Relaxed surfaces of Pt2Ge (I4/mmm)

Miller indices refer to the conventional cell with roughly a = 4.0 Å, c = 6.2 Å. A slab's termination, or an adsorbate's site, needn't be the most stable one. Unless it was free, the lattice is the bulk crystal's, which may come from another functional.

A (001) slab (6 Ge and 12 Pt atoms), relaxed in r2SCAN:
18
Lattice="5.6159 0 0 0 5.6159 0 0 0 23.7" pbc="T T F"
Ge 0 0 7.358
Pt 1.444 1.445 8.725
Pt 4.171 1.445 8.725
Pt 1.444 4.171 8.725
Pt 4.171 4.171 8.725
Ge 2.808 0 10.249
Ge 0 2.808 10.245
Pt 1.402 1.404 11.85
Pt 4.213 1.404 11.85
Pt 1.402 4.212 11.85
Pt 4.213 4.212 11.85
Ge 0 0 13.455
Ge 2.808 2.808 13.451
Pt 1.444 1.363 14.975
Pt 4.171 1.363 14.975
Pt 1.444 4.252 14.975
Pt 4.171 4.252 14.975
Ge 0 2.808 16.342

A (001) slab with O added as an adsorbate (12 Ge, 1 O and 24 Pt atoms), relaxed in r2SCAN with the first 22 atoms held:
37
Lattice="5.6159 5.6159 0 -5.6159 5.6159 0 0 0 23.7" pbc="T T F"
Ge 0 0 6.108
Ge 0 5.616 6.108
Pt -1.444 1.445 7.475
Pt 1.444 1.445 7.475
Pt -4.171 4.171 7.475
Pt -1.444 4.171 7.475
Pt 1.444 4.171 7.475
Pt 4.171 4.171 7.475
Pt -1.444 7.06 7.475
Pt 1.444 7.06 7.475
Ge 0 2.808 8.995
Ge -2.808 5.616 8.999
Ge 2.808 5.616 8.999
Ge 0 8.424 8.995
Pt -1.402 1.404 10.6
Pt 1.402 1.404 10.6
Pt -1.402 4.212 10.6
Pt 1.402 4.212 10.6
Pt -1.402 7.02 10.6
Pt 1.402 7.02 10.6
Pt -1.402 9.828 10.6
Pt 1.402 9.828 10.6
Ge 0 0.053 12.22
Ge -2.752 2.81 12.215
Ge 2.752 2.81 12.215
Ge 0 5.56 12.22
Pt -4.165 4.259 13.679
Pt 4.165 4.259 13.679
Pt -1.451 6.973 13.675
Pt 1.451 6.973 13.675
Pt -1.446 4.251 13.794
Pt 1.446 4.251 13.794
Pt -4.169 6.981 13.791
Pt 4.169 6.981 13.791
Ge 0 8.422 15.029
Ge 0 2.806 15.218
O 0 2.803 16.864

A (001) slab with O added as an adsorbate (12 Ge, 1 O and 24 Pt atoms), relaxed in r2SCAN with the first 22 atoms held:
37
Lattice="5.6159 5.6159 0 -5.6159 5.6159 0 0 0 23.7" pbc="T T F"
Ge 0 0 6.108
Ge 0 5.616 6.108
Pt -1.444 1.445 7.475
Pt 1.444 1.445 7.475
Pt -4.171 4.171 7.475
Pt -1.444 4.171 7.475
Pt 1.444 4.171 7.475
Pt 4.171 4.171 7.475
Pt -1.444 7.06 7.475
Pt 1.444 7.06 7.475
Ge 0 2.808 8.995
Ge -2.808 5.616 8.999
Ge 2.808 5.616 8.999
Ge 0 8.424 8.995
Pt -1.402 1.404 10.6
Pt 1.402 1.404 10.6
Pt -1.402 4.212 10.6
Pt 1.402 4.212 10.6
Pt -1.402 7.02 10.6
Pt 1.402 7.02 10.6
Pt -1.402 9.828 10.6
Pt 1.402 9.828 10.6
Ge -0.008 0.016 12.202
Ge -2.789 2.802 12.194
Ge 2.778 2.834 12.183
Ge 0.027 5.586 12.188
Pt -1.445 6.986 13.614
Pt -1.431 4.23 13.697
Pt -4.163 4.256 13.713
Pt 1.461 4.264 13.743
Pt 4.182 4.255 13.7
Pt -4.194 6.993 13.697
Pt 1.449 6.989 13.692
Pt 4.166 6.976 13.762
Ge 0.013 2.82 15.108
Ge 0.048 8.461 15.107
O -1.134 7.295 15.685

A (001) slab with OH added as an adsorbate (12 Ge, 1 H, 1 O and 24 Pt atoms), relaxed in r2SCAN with the first 22 atoms held:
38
Lattice="5.6159 5.6159 0 -5.6159 5.6159 0 0 0 23.7" pbc="T T F"
Ge 0 0 6.108
Ge 0 5.616 6.108
Pt -1.444 1.445 7.475
Pt 1.444 1.445 7.475
Pt -4.171 4.171 7.475
Pt -1.444 4.171 7.475
Pt 1.444 4.171 7.475
Pt 4.171 4.171 7.475
Pt -1.444 7.06 7.475
Pt 1.444 7.06 7.475
Ge 0 2.808 8.995
Ge -2.808 5.616 8.999
Ge 2.808 5.616 8.999
Ge 0 8.424 8.995
Pt -1.402 1.404 10.6
Pt 1.402 1.404 10.6
Pt -1.402 4.212 10.6
Pt 1.402 4.212 10.6
Pt -1.402 7.02 10.6
Pt 1.402 7.02 10.6
Pt -1.402 9.828 10.6
Pt 1.402 9.828 10.6
Ge -0.001 0.045 12.214
Ge -2.76 2.808 12.211
Ge 2.763 2.808 12.209
Ge -0.001 5.57 12.215
Pt -4.18 4.244 13.679
Pt 4.183 4.242 13.681
Pt -1.434 6.988 13.681
Pt 1.435 6.988 13.678
Pt -1.473 4.279 13.802
Pt 1.478 4.28 13.794
Pt 4.141 6.95 13.796
Pt -4.14 6.952 13.796
Ge -0.001 2.808 15.044
Ge 0.004 8.422 15.081
O -0.041 2.813 16.812
H 0.805 2.545 17.188
